Relaxed crystal structures

SbI3Br2Cl6 (P-1), relaxed in rev-vdW-DF2:
{"group": "P-1", "cell": {"a": 7.195, "b": 7.256, "c": 7.698, "alpha": 87.94, "beta": 83.49, "gamma": 81.43}, "sites": [["Sb", "1a", 0, 0, 0], ["I", "1g", 0, 0.5, 0.5], ["I", "2i", 0.335, 0.2694, 0.3267], ["Br", "2i", 0.4864, 0.7519, 0.4049], ["Cl", "2i", 0.098, 0.9735, 0.6949], ["Cl", "2i", 0.1584, 0.2804, 0.0042], ["Cl", "2i", 0.2884, 0.7993, 0.0577]]}

Sb2AsI9Br6Cl18 (P-1), relaxed in rev-vdW-DF2:
{"group": "P-1", "cell": {"a": 11.056, "b": 10.346, "c": 11.727, "alpha": 93.47, "beta": 82.94, "gamma": 118.64}, "sites": [["As", "1a", 0, 0, 0], ["Sb", "2i", 0.3289, 0.6657, 0.3328], ["I", "1c", 0, 0.5, 0], ["I", "2i", 0.3284, 0.1625, 0.3358], ["I", "2i", 0.4099, 0.1752, 0.0875], ["I", "2i", 0.755, 0.8517, 0.4153], ["I", "2i", 0.0955, 0.5197, 0.7542], ["Br", "2i", 0.703, 0.5258, 0.2202], ["Br", "2i", 0.043, 0.194, 0.5614], ["Br", "2i", 0.3819, 0.8621, 0.8904], ["Cl", "2i", 0.9662, 0.1116, 0.8566], ["Cl", "2i", 0.278, 0.7822, 0.191], ["Cl", "2i", 0.6205, 0.4503, 0.5245], ["Cl", "2i", 0.1911, 0.228, 0.0442], ["Cl", "2i", 0.5299, 0.9054, 0.3734], ["Cl", "2i", 0.8714, 0.5742, 0.7078], ["Cl", "2i", 0.1417, 0.9424, 0.8707], ["Cl", "2i", 0.4719, 0.6103, 0.1857], ["Cl", "2i", 0.8141, 0.2783, 0.5205]]}

BiSb2I9Br6Cl18 (P-1), relaxed in rev-vdW-DF2:
{"group": "P-1", "cell": {"a": 11.084, "b": 10.61, "c": 11.578, "alpha": 96.16, "beta": 81.9, "gamma": 119.67}, "sites": [["Bi", "1a", 0, 0, 0], ["Sb", "2i", 0.3319, 0.6643, 0.3343], ["I", "1c", 0, 0.5, 0], ["I", "2i", 0.3345, 0.1622, 0.3297], ["I", "2i", 0.4336, 0.18, 0.0801], ["I", "2i", 0.7609, 0.8471, 0.4214], ["I", "2i", 0.0994, 0.5162, 0.7526], ["Br", "2i", 0.7038, 0.5312, 0.2185], ["Br", "2i", 0.0432, 0.2004, 0.5464], ["Br", "2i", 0.3674, 0.8664, 0.8841], ["Cl", "2i", 0.9456, 0.1223, 0.8484], ["Cl", "2i", 0.2869, 0.7804, 0.1942], ["Cl", "2i", 0.6219, 0.4511, 0.5249], ["Cl", "2i", 0.2368, 0.2512, 0.0406], ["Cl", "2i", 0.5392, 0.8994, 0.3794], ["Cl", "2i", 0.8751, 0.5695, 0.7108], ["Cl", "2i", 0.1361, 0.9202, 0.8286], ["Cl", "2i", 0.473, 0.6047, 0.1834], ["Cl", "2i", 0.8061, 0.273, 0.5133]]}

AuSb3I12Br8Cl24 (P-1), relaxed in rev-vdW-DF2:
{"group": "P-1", "cell": {"a": 11.607, "b": 12.529, "c": 13.095, "alpha": 113.54, "beta": 108.67, "gamma": 99.1}, "sites": [["Au", "1a", 0, 0, 0], ["Sb", "1g", 0, 0.5, 0.5], ["Sb", "1f", 0.5, 0, 0.5], ["Sb", "1e", 0.5, 0.5, 0], ["I", "2i", 0.5114, 0.2585, 0.245], ["I", "2i", -0.0063, 0.2692, 0.7485], ["I", "2i", 0.3232, 0.3543, 0.3358], ["I", "2i", 0.2954, 0.8406, 0.8096], ["I", "2i", 0.799, 0.3742, 0.8099], ["I", "2i", 0.8088, 0.8307, 0.2968], ["Br", "2i", 0.5491, 0.4193, 0.6069], ["Br", "2i", 0.5765, 0.9399, 0.1211], ["Br", "2i", 0.0755, 0.4002, 0.1142], ["Br", "2i", 0.0692, 0.9451, 0.6217], ["Cl", "2i", 0.8423, 0.8958, 0.0314], ["Cl", "2i", 0.8304, 0.3997, 0.5301], ["Cl", "2i", 0.3672, 0.8681, 0.5386], ["Cl", "2i", 0.34, 0.3959, 0.0371], ["Cl", "2i", 0.2048, 0.144, 0.2856], ["Cl", "2i", 0.1392, 0.5905, 0.7224], ["Cl", "2i", 0.6571, 0.1022, 0.7175], ["Cl", "2i", 0.6528, 0.582, 0.216], ["Cl", "2i", 0.9118, 0.1583, 0.0313], ["Cl", "2i", 0.9212, 0.6727, 0.5382], ["Cl", "2i", 0.3887, 0.1451, 0.5538], ["Cl", "2i", 0.4263, 0.6766, 0.0557]]}

Sb3AtI9Br5Cl18 (P1), relaxed in rev-vdW-DF2:
{"group": "P1", "cell": {"a": 11.172, "b": 10.422, "c": 11.92, "alpha": 93.18, "beta": 82.52, "gamma": 118.19}, "sites": [["Sb", "1a", 0, 0, 0], ["Sb", "1a", 0.3334, 0.6689, 0.3435], ["Sb", "1a", 0.6723, 0.3366, 0.6712], ["I", "1a", -0.003, 0.497, 0.0076], ["I", "1a", 0.3291, 0.1612, 0.3379], ["I", "1a", 0.6708, 0.8449, 0.67], ["I", "1a", 0.4103, 0.171, 0.0908], ["I", "1a", 0.5818, 0.8211, 0.9137], ["I", "1a", 0.7605, 0.8697, 0.4267], ["I", "1a", 0.2527, 0.159, 0.5825], ["I", "1a", 0.0906, 0.5163, 0.7618], ["I", "1a", 0.9018, 0.4776, 0.2489], ["At", "1a", 0.6848, 0.5415, 0.2264], ["Br", "1a", 0.2932, 0.4739, 0.782], ["Br", "1a", 0.052, 0.2048, 0.5633], ["Br", "1a", 0.9584, 0.8188, 0.4454], ["Br", "1a", 0.3773, 0.8603, 0.8952], ["Br", "1a", 0.6144, 0.1322, 0.1122], ["Cl", "1a", 0.958, 0.1235, 0.8604], ["Cl", "1a", 0.0424, 0.8766, 0.1399], ["Cl", "1a", 0.283, 0.7819, 0.2012], ["Cl", "1a", 0.7135, 0.22, 0.8165], ["Cl", "1a", 0.6324, 0.4532, 0.5238], ["Cl", "1a", 0.4002, 0.5618, 0.4778], ["Cl", "1a", 0.1924, 0.2333, 0.0509], ["Cl", "1a", 0.808, 0.7672, 0.9476], ["Cl", "1a", 0.5289, 0.9102, 0.3812], ["Cl", "1a", 0.4738, 0.102, 0.6301], ["Cl", "1a", 0.8705, 0.5715, 0.7107], ["Cl", "1a", 0.1571, 0.4313, 0.2998], ["Cl", "1a", 0.1522, 0.9539, 0.8591], ["Cl", "1a", 0.8474, 0.0445, 0.1417], ["Cl", "1a", 0.4893, 0.6337, 0.1862], ["Cl", "1a", 0.5278, 0.3966, 0.8106], ["Cl", "1a", 0.8163, 0.2759, 0.5315], ["Cl", "1a", 0.187, 0.7165, 0.4865]]}

Sb3AsI12Br8Cl24 (P-1), relaxed in rev-vdW-DF2:
{"group": "P-1", "cell": {"a": 11.757, "b": 12.489, "c": 12.731, "alpha": 110.55, "beta": 107.56, "gamma": 101.87}, "sites": [["As", "1a", 0, 0, 0], ["Sb", "1g", 0, 0.5, 0.5], ["Sb", "1f", 0.5, 0, 0.5], ["Sb", "1e", 0.5, 0.5, 0], ["I", "2i", 0.4992, 0.2458, 0.2465], ["I", "2i", 0.0005, 0.2514, 0.75], ["I", "2i", 0.2938, 0.3221, 0.2967], ["I", "2i", 0.2952, 0.8312, 0.8042], ["I", "2i", 0.7982, 0.3332, 0.8015], ["I", "2i", 0.7982, 0.8316, 0.3028], ["Br", "2i", 0.5808, 0.4519, 0.6199], ["Br", "2i", 0.5814, 0.944, 0.1171], ["Br", "2i", 0.0773, 0.4416, 0.1178], ["Br", "2i", 0.0755, 0.9446, 0.6194], ["Cl", "2i", 0.8417, 0.9047, 0.0367], ["Cl", "2i", 0.8334, 0.3925, 0.5336], ["Cl", "2i", 0.3321, 0.8986, 0.5368], ["Cl", "2i", 0.3329, 0.3931, 0.0341], ["Cl", "2i", 0.1391, 0.0754, 0.2091], ["Cl", "2i", 0.1419, 0.58, 0.7199], ["Cl", "2i", 0.643, 0.0825, 0.7199], ["Cl", "2i", 0.6412, 0.5813, 0.2201], ["Cl", "2i", 0.9373, 0.1681, 0.0455], ["Cl", "2i", 0.926, 0.6717, 0.5453], ["Cl", "2i", 0.4309, 0.1745, 0.5427], ["Cl", "2i", 0.4265, 0.6719, 0.0439]]}

CuSb4I11Br8Cl24 (P-1), relaxed in rev-vdW-DF2:
{"group": "P-1", "cell": {"a": 11.516, "b": 12.572, "c": 13.244, "alpha": 112.26, "beta": 108.54, "gamma": 99.14}, "sites": [["Cu", "1a", 0, 0, 0], ["I", "1g", 0, 0.5, 0.5], ["I", "1f", 0.5, 0, 0.5], ["I", "1e", 0.5, 0.5, 0], ["Sb", "2i", 0.4991, 0.2567, 0.2507], ["Sb", "2i", -0.0045, 0.2534, 0.7438], ["I", "2i", 0.824, 0.0653, 0.0428], ["I", "2i", 0.7942, 0.5879, 0.5489], ["I", "2i", 0.2989, 0.0858, 0.5608], ["I", "2i", 0.2929, 0.5938, 0.041], ["Br", "2i", 0.9494, 0.2898, 0.1263], ["Br", "2i", 0.9235, 0.8086, 0.629], ["Br", "2i", 0.4306, 0.3056, 0.6415], ["Br", "2i", 0.4212, 0.8144, 0.1213], ["Cl", "2i", 0.336, 0.6428, 0.7848], ["Cl", "2i", 0.3357, 0.1574, 0.2896], ["Cl", "2i", 0.8373, 0.6475, 0.2901], ["Cl", "2i", 0.8308, 0.1512, 0.7788], ["Cl", "2i", 0.6527, 0.8236, 0.9613], ["Cl", "2i", 0.646, 0.3398, 0.465], ["Cl", "2i", 0.1455, 0.838, 0.4729], ["Cl", "2i", 0.1376, 0.3464, 0.9601], ["Cl", "2i", 0.4238, 0.9165, 0.7958], ["Cl", "2i", 0.4226, 0.4308, 0.2966], ["Cl", "2i", 0.921, 0.9166, 0.2883], ["Cl", "2i", 0.9109, 0.4219, 0.7758]]}

NaSb4I12Br7Cl24 (P1), relaxed in rev-vdW-DF2:
{"group": "P1", "cell": {"a": 11.954, "b": 12.412, "c": 12.762, "alpha": 111.19, "beta": 107.22, "gamma": 100.9}, "sites": [["Na", "1a", 0.5516, 0.4052, 0.7158], ["Sb", "1a", 0.0026, 0.0021, -0.0016], ["Sb", "1a", -0.0035, 0.5, 0.5001], ["Sb", "1a", 0.5025, -0.0003, 0.5], ["Sb", "1a", 0.4967, 0.5001, 0.0022], ["I", "1a", 0.5004, 0.25, 0.2521], ["I", "1a", 0.4935, 0.7142, 0.7268], ["I", "1a", 0.0055, 0.248, 0.7455], ["I", "1a", 0.0004, 0.7502, 0.2493], ["I", "1a", 0.2968, 0.3286, 0.3028], ["I", "1a", 0.6662, 0.6088, 0.6616], ["I", "1a", 0.2988, 0.8237, 0.8018], ["I", "1a", 0.7011, 0.17, 0.1958], ["I", "1a", 0.8121, 0.3429, 0.8118], ["I", "1a", 0.2012, 0.6694, 0.1992], ["I", "1a", 0.7982, 0.8308, 0.3019], ["I", "1a", 0.1972, 0.158, 0.693], ["Br", "1a", 0.412, 0.5523, 0.3686], ["Br", "1a", 0.5813, 0.9452, 0.1156], ["Br", "1a", 0.4238, 0.0464, 0.8785], ["Br", "1a", 0.0813, 0.4442, 0.1199], ["Br", "1a", 0.9321, 0.568, 0.8885], ["Br", "1a", 0.0784, 0.9344, 0.6161], ["Br", "1a", 0.9173, 0.0552, 0.3809], ["Cl", "1a", 0.8405, 0.9003, 0.037], ["Cl", "1a", 0.175, 0.1061, 0.9726], ["Cl", "1a", 0.8312, 0.3967, 0.5358], ["Cl", "1a", 0.1593, 0.6002, 0.4615], ["Cl", "1a", 0.3389, 0.8992, 0.5372], ["Cl", "1a", 0.664, 0.1077, 0.4656], ["Cl", "1a", 0.3342, 0.39, 0.0324], ["Cl", "1a", 0.6574, 0.6011, 0.9569], ["Cl", "1a", 0.1436, 0.0812, 0.2216], ["Cl", "1a", 0.8724, 0.9326, 0.7901], ["Cl", "1a", 0.1353, 0.5751, 0.7158], ["Cl", "1a", 0.8556, 0.4211, 0.2822], ["Cl", "1a", 0.6386, 0.0872, 0.7184], ["Cl", "1a", 0.3644, 0.9203, 0.2827], ["Cl", "1a", 0.6412, 0.5725, 0.2137], ["Cl", "1a", 0.3517, 0.4225, 0.7811], ["Cl", "1a", 0.9405, 0.1843, 0.059], ["Cl", "1a", 0.0767, 0.827, 0.9602], ["Cl", "1a", 0.9273, 0.6766, 0.5491], ["Cl", "1a", 0.0622, 0.3205, 0.4488], ["Cl", "1a", 0.4222, 0.1743, 0.5362], ["Cl", "1a", 0.5748, 0.8268, 0.4569], ["Cl", "1a", 0.4295, 0.6763, 0.0523], ["Cl", "1a", 0.5618, 0.3212, 0.9343]]}

KSb4I12Br7Cl24 (P1), relaxed in rev-vdW-DF2:
{"group": "P1", "cell": {"a": 11.836, "b": 12.561, "c": 12.649, "alpha": 110.08, "beta": 107.5, "gamma": 100.75}, "sites": [["K", "1a", 0.5182, 0.4274, 0.6274], ["Sb", "1a", 0.0036, 0.0192, 0.0035], ["Sb", "1a", -0.003, 0.4974, 0.5], ["Sb", "1a", 0.4986, -0.0031, 0.4996], ["Sb", "1a", 0.4983, 0.4986, -0.0042], ["I", "1a", 0.498, 0.2444, 0.2496], ["I", "1a", 0.5199, 0.7429, 0.737], ["I", "1a", -0.0032, 0.2532, 0.7452], ["I", "1a", 0.0062, 0.7499, 0.2478], ["I", "1a", 0.2894, 0.3171, 0.3042], ["I", "1a", 0.7144, 0.6813, 0.6758], ["I", "1a", 0.2984, 0.8209, 0.7988], ["I", "1a", 0.7007, 0.1698, 0.197], ["I", "1a", 0.7974, 0.3447, 0.805], ["I", "1a", 0.2078, 0.665, 0.1967], ["I", "1a", 0.8015, 0.8299, 0.2962], ["I", "1a", 0.1921, 0.1616, 0.6995], ["Br", "1a", 0.4203, 0.5376, 0.3862], ["Br", "1a", 0.5828, 0.9491, 0.118], ["Br", "1a", 0.4171, 0.041, 0.876], ["Br", "1a", 0.0817, 0.4463, 0.1209], ["Br", "1a", 0.9241, 0.5637, 0.8831], ["Br", "1a", 0.074, 0.9427, 0.6248], ["Br", "1a", 0.9192, 0.0511, 0.3798], ["Cl", "1a", 0.8401, 0.9118, 0.0378], ["Cl", "1a", 0.178, 0.1277, 0.9824], ["Cl", "1a", 0.8283, 0.3986, 0.5366], ["Cl", "1a", 0.1627, 0.5914, 0.4592], ["Cl", "1a", 0.3355, 0.8911, 0.5355], ["Cl", "1a", 0.6592, 0.1098, 0.4657], ["Cl", "1a", 0.3329, 0.4104, 0.0399], ["Cl", "1a", 0.6588, 0.5832, 0.9402], ["Cl", "1a", 0.1514, 0.0761, 0.2227], ["Cl", "1a", 0.8711, 0.9884, 0.8065], ["Cl", "1a", 0.1361, 0.5753, 0.7172], ["Cl", "1a", 0.8548, 0.4174, 0.281], ["Cl", "1a", 0.63, 0.0994, 0.7223], ["Cl", "1a", 0.3676, 0.9088, 0.2773], ["Cl", "1a", 0.6438, 0.581, 0.2112], ["Cl", "1a", 0.3484, 0.4124, 0.7749], ["Cl", "1a", 0.9522, 0.2009, 0.0923], ["Cl", "1a", 0.065, 0.842, 0.941], ["Cl", "1a", 0.9271, 0.6716, 0.5396], ["Cl", "1a", 0.0634, 0.3206, 0.4584], ["Cl", "1a", 0.4008, 0.1557, 0.522], ["Cl", "1a", 0.5887, 0.8384, 0.4767], ["Cl", "1a", 0.4349, 0.6753, 0.0303], ["Cl", "1a", 0.5591, 0.3203, 0.9531]]}

NaSb4I12Br7Cl24 (P1), relaxed in rev-vdW-DF2:
{"group": "P1", "cell": {"a": 9.403, "b": 10.903, "c": 18.106, "alpha": 106.25, "beta": 86.79, "gamma": 65.52}, "sites": [["Na", "1a", 0.7581, 0.8331, 0.3112], ["Sb", "1a", -0.0058, 0.0082, 0.0018], ["Sb", "1a", 0.256, 0.4945, 0.2448], ["Sb", "1a", 0.4924, 0.0044, 0.5056], ["Sb", "1a", 0.75, 0.4994, 0.7491], ["I", "1a", -0.0093, 0.5084, 0.0004], ["I", "1a", 0.3169, 0.9659, 0.2405], ["I", "1a", 0.5037, 0.4984, 0.5011], ["I", "1a", 0.7466, 0.0002, 0.7503], ["I", "1a", 0.7269, 0.4727, 0.0688], ["I", "1a", 0.9887, 0.98, 0.3171], ["I", "1a", 0.2388, 0.4655, 0.5717], ["I", "1a", 0.4802, 0.9692, 0.82], ["I", "1a", 0.2557, 0.5406, 0.9292], ["I", "1a", 0.6048, 0.9497, 0.1816], ["I", "1a", 0.7659, 0.5354, 0.432], ["I", "1a", 0.0155, 0.0318, 0.6811], ["Br", "1a", 0.4672, 0.3272, 0.9551], ["Br", "1a", 0.9808, 0.325, 0.4568], ["Br", "1a", 0.2224, 0.8197, 0.71], ["Br", "1a", 0.5168, 0.6737, 0.0339], ["Br", "1a", 0.7869, 0.1962, 0.2889], ["Br", "1a", 0.0293, 0.6756, 0.5436], ["Br", "1a", 0.2713, 0.1823, 0.793], ["Cl", "1a", 0.9992, 0.8924, 0.097], ["Cl", "1a", 0.2596, 0.3815, 0.3405], ["Cl", "1a", 0.488, 0.8858, 0.5969], ["Cl", "1a", 0.7505, 0.3821, 0.8417], ["Cl", "1a", -0.004, 0.1183, 0.9051], ["Cl", "1a", 0.24, 0.6245, 0.1568], ["Cl", "1a", 0.5099, 0.1114, 0.4073], ["Cl", "1a", 0.7502, 0.6156, 0.6555], ["Cl", "1a", 0.9614, 0.2249, 0.1057], ["Cl", "1a", 0.1747, 0.722, 0.3571], ["Cl", "1a", 0.4615, 0.2179, 0.6106], ["Cl", "1a", 0.6973, 0.7194, 0.857], ["Cl", "1a", 0.0321, 0.7887, 0.8954], ["Cl", "1a", 0.3211, 0.2811, 0.1401], ["Cl", "1a", 0.5321, 0.7849, 0.3951], ["Cl", "1a", 0.8041, 0.2786, 0.6401], ["Cl", "1a", 0.7104, 0.0916, 0.0171], ["Cl", "1a", 0.9686, 0.5536, 0.2505], ["Cl", "1a", 0.2087, 0.0913, 0.515], ["Cl", "1a", 0.4668, 0.5712, 0.7573], ["Cl", "1a", 0.2812, 0.9203, 0.9853], ["Cl", "1a", 0.5304, 0.4509, 0.2454], ["Cl", "1a", 0.7829, 0.9082, 0.4864], ["Cl", "1a", 0.0337, 0.4263, 0.7399]]}

Sb3AsI12Br8Cl24 (P-1), relaxed in r2SCAN+D4:
{"group": "P-1", "cell": {"a": 11.805, "b": 12.636, "c": 12.993, "alpha": 111.64, "beta": 107.04, "gamma": 101.84}, "sites": [["As", "1a", 0, 0, 0], ["Sb", "1g", 0, 0.5, 0.5], ["Sb", "1f", 0.5, 0, 0.5], ["Sb", "1e", 0.5, 0.5, 0], ["I", "2i", 0.4996, 0.2461, 0.247], ["I", "2i", 0.0002, 0.2512, 0.7499], ["I", "2i", 0.2969, 0.3247, 0.2942], ["I", "2i", 0.2976, 0.8335, 0.8014], ["I", "2i", 0.8002, 0.3349, 0.7986], ["I", "2i", 0.8007, 0.8337, 0.2997], ["Br", "2i", 0.5795, 0.4532, 0.6202], ["Br", "2i", 0.5804, 0.9455, 0.1176], ["Br", "2i", 0.0765, 0.4441, 0.1194], ["Br", "2i", 0.0743, 0.9462, 0.6203], ["Cl", "2i", 0.8493, 0.9049, 0.0391], ["Cl", "2i", 0.8395, 0.3935, 0.5358], ["Cl", "2i", 0.3381, 0.9002, 0.5392], ["Cl", "2i", 0.339, 0.3948, 0.0366], ["Cl", "2i", 0.1415, 0.0734, 0.1997], ["Cl", "2i", 0.1436, 0.5799, 0.7119], ["Cl", "2i", 0.6446, 0.0824, 0.7121], ["Cl", "2i", 0.6432, 0.5811, 0.212], ["Cl", "2i", 0.9406, 0.1651, 0.0526], ["Cl", "2i", 0.9291, 0.6693, 0.5506], ["Cl", "2i", 0.434, 0.1724, 0.5476], ["Cl", "2i", 0.4299, 0.6698, 0.0492]]}

Sb3AsI12Br8Cl24 (P1), relaxed in rev-vdW-DF2:
{"group": "P1", "cell": {"a": 11.754, "b": 12.6, "c": 12.977, "alpha": 109.83, "beta": 108.43, "gamma": 102.66}, "sites": [["As", "1a", 0.9773, 0.0223, 0.0041], ["Sb", "1a", -0.0026, 0.497, 0.4961], ["Sb", "1a", 0.5022, 0.0092, 0.5086], ["Sb", "1a", 0.4985, 0.494, -0.0042], ["I", "1a", 0.4806, 0.2393, 0.2481], ["I", "1a", 0.5068, 0.7538, 0.7441], ["I", "1a", 0.0023, 0.2549, 0.7518], ["I", "1a", 1.0002, 0.7492, 0.2542], ["I", "1a", 0.2831, 0.3284, 0.306], ["I", "1a", 0.7123, 0.6777, 0.6984], ["I", "1a", 0.305, 0.8302, 0.7919], ["I", "1a", 0.6929, 0.1596, 0.1987], ["I", "1a", 0.8058, 0.3439, 0.8043], ["I", "1a", 0.2055, 0.672, 0.2103], ["I", "1a", 0.7933, 0.8221, 0.3014], ["I", "1a", 0.1992, 0.1694, 0.6972], ["Br", "1a", 0.5811, 0.4533, 0.6204], ["Br", "1a", 0.4318, 0.5481, 0.3704], ["Br", "1a", 0.5719, 0.9351, 0.1195], ["Br", "1a", 0.428, 0.0557, 0.8734], ["Br", "1a", 0.0747, 0.4476, 0.1235], ["Br", "1a", 0.9422, 0.567, 0.8876], ["Br", "1a", 0.0744, 0.9464, 0.6247], ["Br", "1a", 0.9137, 0.0473, 0.383], ["Cl", "1a", 0.8419, 0.8963, 0.031], ["Cl", "1a", 0.2896, 0.0248, 1.0827], ["Cl", "1a", 0.8265, 0.4, 0.533], ["Cl", "1a", 0.1676, 0.5949, 0.4591], ["Cl", "1a", 0.3369, 0.9002, 0.5434], ["Cl", "1a", 0.6639, 0.1184, 0.4702], ["Cl", "1a", 0.3329, 0.3788, 0.0267], ["Cl", "1a", 0.665, 0.6085, 0.9658], ["Cl", "1a", 0.1275, 0.1116, 0.2477], ["Cl", "1a", 0.8595, 0.9276, 0.7865], ["Cl", "1a", 0.1431, 0.5821, 0.713], ["Cl", "1a", 0.8489, 0.4093, 0.2778], ["Cl", "1a", 0.651, 0.0981, 0.7266], ["Cl", "1a", 0.3542, 0.9218, 0.2919], ["Cl", "1a", 0.6433, 0.5696, 0.2117], ["Cl", "1a", 0.3547, 0.4186, 0.7793], ["Cl", "1a", 0.8939, 0.1693, 0.0306], ["Cl", "1a", 0.1204, 0.8493, 0.9642], ["Cl", "1a", 0.9289, 0.669, 0.5304], ["Cl", "1a", 0.0622, 0.3235, 0.459], ["Cl", "1a", 0.4258, 0.176, 0.5484], ["Cl", "1a", 0.5807, 0.8451, 0.471], ["Cl", "1a", 0.4214, 0.6598, 0.0433], ["Cl", "1a", 0.5749, 0.3277, 0.9484]]}
